Relaxed structures from a DFT study of BN adsorbed on Al-terminated Al3Ta(110)

They can include metastable forms and reference structures, such as a clean host or a free molecule. Learned potentials proposed many of the starting structures, and made any amorphous part.

A slab (Al66BNTa18), relaxed in rev-vdW-DF2 with the first 48 atoms held:
86
Lattice="10.8783 0 0 -2.7196 12.8247 0 0 0 22.5" pbc="T T F"
Al 1.36 2.138 6
Al 4.079 2.138 6
Al 6.799 2.138 6
Al 9.518 2.138 6
Al -1.36 6.412 6
Al 1.36 6.412 6
Al 4.079 6.412 6
Al 6.799 6.412 6
Al -1.36 10.687 6
Al 1.36 10.687 6
Al 4.079 10.687 6
Al 6.799 10.687 6
Al 0 0 7.36
Ta 2.72 0 7.36
Al 5.439 0 7.36
Ta 8.159 0 7.36
Ta 0 4.275 7.36
Al 2.72 4.275 7.36
Ta 5.439 4.275 7.36
Al 8.159 4.275 7.36
Al 0 8.55 7.36
Ta 2.72 8.55 7.36
Al 5.439 8.55 7.36
Ta 8.159 8.55 7.36
Al 1.36 2.138 8.72
Al 4.079 2.138 8.72
Al 6.799 2.138 8.72
Al 9.518 2.138 8.72
Al -1.36 6.412 8.72
Al 1.36 6.412 8.72
Al 4.079 6.412 8.72
Al 6.799 6.412 8.72
Al -1.36 10.687 8.72
Al 1.36 10.687 8.72
Al 4.079 10.687 8.72
Al 6.799 10.687 8.72
Ta 0 0 10.079
Al 2.72 0 10.079
Ta 5.439 0 10.079
Al 8.159 0 10.079
Al 0 4.275 10.079
Ta 2.72 4.275 10.079
Al 5.439 4.275 10.079
Ta 8.159 4.275 10.079
Ta 0 8.55 10.079
Al 2.72 8.55 10.079
Ta 5.439 8.55 10.079
Al 8.159 8.55 10.079
Al 1.356 2.143 11.408
Al 4.075 2.145 11.407
Al 6.803 2.149 11.406
Al 9.519 2.145 11.408
Al -1.361 6.415 11.412
Al 1.352 6.398 11.399
Al 4.086 6.399 11.4
Al 6.8 6.415 11.415
Al -1.352 10.691 11.414
Al 6.79 10.693 11.414
Al 1.372 10.678 11.476
Al 4.064 10.678 11.48
Ta 2.716 0.017 12.775
Ta 8.158 0.021 12.775
Ta -0.006 4.271 12.788
Ta 5.439 4.262 12.799
Ta 2.717 8.477 12.783
Ta 8.153 8.546 12.787
Al 5.436 0.06 12.89
Al 10.875 0.007 12.992
Al 2.714 4.259 13.006
Al 8.158 4.283 13.009
Al -0.004 8.588 13.024
Al 5.435 8.589 13.025
Al 1.353 2.137 14.046
Al 9.515 2.141 14.044
Al 1.339 6.386 14.026
Al 4.09 6.385 14.028
Al 9.511 6.416 14.049
Al 4.066 2.137 14.058
Al 6.807 2.142 14.056
Al 6.797 6.414 14.051
Al -1.397 10.702 14.057
Al 6.828 10.703 14.057
Al 1.25 10.924 14.232
Al 4.186 10.933 14.238
B 2.72 9.351 14.777
N 2.718 10.517 15.461

A slab (Al66BNTa18), relaxed in rev-vdW-DF2 with the first 48 atoms held:
86
Lattice="10.8783 0 0 -2.7196 12.8247 0 0 0 22.5" pbc="T T F"
Al 1.36 2.138 6
Al 4.079 2.138 6
Al 6.799 2.138 6
Al 9.518 2.138 6
Al -1.36 6.412 6
Al 1.36 6.412 6
Al 4.079 6.412 6
Al 6.799 6.412 6
Al -1.36 10.687 6
Al 1.36 10.687 6
Al 4.079 10.687 6
Al 6.799 10.687 6
Al 0 0 7.36
Ta 2.72 0 7.36
Al 5.439 0 7.36
Ta 8.159 0 7.36
Ta 0 4.275 7.36
Al 2.72 4.275 7.36
Ta 5.439 4.275 7.36
Al 8.159 4.275 7.36
Al 0 8.55 7.36
Ta 2.72 8.55 7.36
Al 5.439 8.55 7.36
Ta 8.159 8.55 7.36
Al 1.36 2.138 8.72
Al 4.079 2.138 8.72
Al 6.799 2.138 8.72
Al 9.518 2.138 8.72
Al -1.36 6.412 8.72
Al 1.36 6.412 8.72
Al 4.079 6.412 8.72
Al 6.799 6.412 8.72
Al -1.36 10.687 8.72
Al 1.36 10.687 8.72
Al 4.079 10.687 8.72
Al 6.799 10.687 8.72
Ta 0 0 10.079
Al 2.72 0 10.079
Ta 5.439 0 10.079
Al 8.159 0 10.079
Al 0 4.275 10.079
Ta 2.72 4.275 10.079
Al 5.439 4.275 10.079
Ta 8.159 4.275 10.079
Ta 0 8.55 10.079
Al 2.72 8.55 10.079
Ta 5.439 8.55 10.079
Al 8.159 8.55 10.079
Al 1.359 2.147 11.41
Al 4.082 2.147 11.41
Al 6.807 2.134 11.439
Al 9.511 2.134 11.44
Al 1.359 6.411 11.423
Al 4.081 6.416 11.423
Al 6.798 6.41 11.423
Al 9.518 6.405 11.421
Al -1.364 10.683 11.413
Al 1.363 10.684 11.413
Al 4.082 10.68 11.436
Al 6.796 10.679 11.434
Ta 5.44 12.808 12.686
Ta 2.72 0.018 12.761
Ta 0.003 4.26 12.798
Ta 5.437 4.264 12.802
Ta 8.157 8.548 12.814
Ta 2.722 8.557 12.812
Al -2.69 12.817 12.91
Al 2.69 12.814 12.907
Al 2.72 4.28 13.017
Al 0 8.545 13.023
Al 5.439 8.61 13.042
Al 8.159 4.204 13.052
Al 1.364 2.131 14.057
Al 4.072 2.132 14.056
Al 1.36 6.41 14.06
Al 4.09 6.412 14.065
Al 6.797 6.407 14.063
Al 9.511 6.403 14.058
Al -1.35 10.715 14.054
Al 1.349 10.717 14.055
Al 4.026 10.777 14.126
Al 6.85 10.779 14.124
Al 6.792 2.085 14.194
Al 9.527 2.085 14.191
B 8.155 0.48 14.931
N 5.436 11.877 14.876

A slab (Al66BNTa18), relaxed in rev-vdW-DF2 with the first 48 atoms held:
86
Lattice="10.8783 0 0 -2.7196 12.8247 0 0 0 22.5" pbc="T T F"
Al 1.36 2.138 6
Al 4.079 2.138 6
Al 6.799 2.138 6
Al 9.518 2.138 6
Al -1.36 6.412 6
Al 1.36 6.412 6
Al 4.079 6.412 6
Al 6.799 6.412 6
Al -1.36 10.687 6
Al 1.36 10.687 6
Al 4.079 10.687 6
Al 6.799 10.687 6
Al 0 0 7.36
Ta 2.72 0 7.36
Al 5.439 0 7.36
Ta 8.159 0 7.36
Ta 0 4.275 7.36
Al 2.72 4.275 7.36
Ta 5.439 4.275 7.36
Al 8.159 4.275 7.36
Al 0 8.55 7.36
Ta 2.72 8.55 7.36
Al 5.439 8.55 7.36
Ta 8.159 8.55 7.36
Al 1.36 2.138 8.72
Al 4.079 2.138 8.72
Al 6.799 2.138 8.72
Al 9.518 2.138 8.72
Al -1.36 6.412 8.72
Al 1.36 6.412 8.72
Al 4.079 6.412 8.72
Al 6.799 6.412 8.72
Al -1.36 10.687 8.72
Al 1.36 10.687 8.72
Al 4.079 10.687 8.72
Al 6.799 10.687 8.72
Ta 0 0 10.079
Al 2.72 0 10.079
Ta 5.439 0 10.079
Al 8.159 0 10.079
Al 0 4.275 10.079
Ta 2.72 4.275 10.079
Al 5.439 4.275 10.079
Ta 8.159 4.275 10.079
Ta 0 8.55 10.079
Al 2.72 8.55 10.079
Ta 5.439 8.55 10.079
Al 8.159 8.55 10.079
Al 1.361 2.128 11.41
Al 4.087 2.141 11.439
Al 6.791 2.14 11.439
Al 9.516 2.128 11.411
Al 1.365 6.417 11.413
Al 4.083 6.42 11.435
Al 6.796 6.42 11.436
Al 9.515 6.416 11.413
Al -1.359 10.688 11.423
Al 1.361 10.694 11.421
Al 4.08 10.69 11.422
Al 6.798 10.684 11.423
Ta 5.439 4.291 12.686
Ta 2.718 0.015 12.798
Ta 8.162 0.011 12.802
Ta 0.001 4.257 12.761
Ta 8.157 8.543 12.812
Ta 2.723 8.552 12.814
Al 2.691 4.283 12.91
Al 8.189 4.285 12.906
Al 5.44 8.489 13.042
Al 0.001 8.555 13.023
Al -2.719 12.819 13.017
Al 5.439 0.071 13.052
Al 1.357 2.144 14.057
Al 9.527 2.143 14.056
Al 4.029 6.321 14.125
Al 6.855 6.323 14.126
Al -1.347 6.383 14.055
Al 1.352 6.385 14.054
Al -1.359 10.69 14.06
Al 1.369 10.697 14.058
Al 4.083 10.693 14.063
Al 6.789 10.687 14.065
Al 4.072 2.192 14.189
Al 6.807 2.19 14.196
B 5.448 3.797 14.932
N 5.445 5.223 14.876

A slab (Al66BNTa18), relaxed in rev-vdW-DF2 with the first 48 atoms held:
86
Lattice="10.8783 0 0 -2.7196 12.8247 0 0 0 22.5" pbc="T T F"
Al 1.36 2.138 6
Al 4.079 2.138 6
Al 6.799 2.138 6
Al 9.518 2.138 6
Al -1.36 6.412 6
Al 1.36 6.412 6
Al 4.079 6.412 6
Al 6.799 6.412 6
Al -1.36 10.687 6
Al 1.36 10.687 6
Al 4.079 10.687 6
Al 6.799 10.687 6
Al 0 0 7.36
Ta 2.72 0 7.36
Al 5.439 0 7.36
Ta 8.159 0 7.36
Ta 0 4.275 7.36
Al 2.72 4.275 7.36
Ta 5.439 4.275 7.36
Al 8.159 4.275 7.36
Al 0 8.55 7.36
Ta 2.72 8.55 7.36
Al 5.439 8.55 7.36
Ta 8.159 8.55 7.36
Al 1.36 2.138 8.72
Al 4.079 2.138 8.72
Al 6.799 2.138 8.72
Al 9.518 2.138 8.72
Al -1.36 6.412 8.72
Al 1.36 6.412 8.72
Al 4.079 6.412 8.72
Al 6.799 6.412 8.72
Al -1.36 10.687 8.72
Al 1.36 10.687 8.72
Al 4.079 10.687 8.72
Al 6.799 10.687 8.72
Ta 0 0 10.079
Al 2.72 0 10.079
Ta 5.439 0 10.079
Al 8.159 0 10.079
Al 0 4.275 10.079
Ta 2.72 4.275 10.079
Al 5.439 4.275 10.079
Ta 8.159 4.275 10.079
Ta 0 8.55 10.079
Al 2.72 8.55 10.079
Ta 5.439 8.55 10.079
Al 8.159 8.55 10.079
Al 1.361 2.138 11.406
Al 4.063 2.137 11.412
Al 6.772 2.11 11.397
Al 9.524 2.126 11.419
Al 1.358 6.41 11.427
Al 4.085 6.41 11.418
Al -1.357 10.693 11.408
Al 1.375 10.7 11.406
Al 4.09 10.688 11.414
Al 6.798 10.683 11.413
Al -1.361 6.417 11.465
Al 6.799 6.414 11.466
Ta 2.724 -0.001 12.786
Ta 8.158 0.014 12.805
Al 8.045 4.172 12.767
Ta 5.384 4.263 12.755
Ta 2.765 8.563 12.79
Ta 8.172 8.569 12.764
Ta -0.05 4.265 12.873
Al 0.053 8.634 12.937
Al 5.438 0.002 13.001
Al 2.691 4.29 13.031
Al -2.713 12.81 13.003
Al 5.479 8.519 13.059
Al 1.37 2.108 14.045
Al 4.063 2.138 14.046
Al 9.503 2.118 14.093
Al 6.759 2.153 14.056
Al 4.105 6.383 14.062
Al 1.395 6.468 14.085
Al -1.352 10.684 14.053
Al 1.382 10.696 14.056
Al 4.108 10.696 14.052
Al 6.816 10.681 14.056
Al 6.894 6.273 14.2
Al -1.269 6.752 14.208
B 9.356 4.618 14.526
N 8.434 5.481 15.07
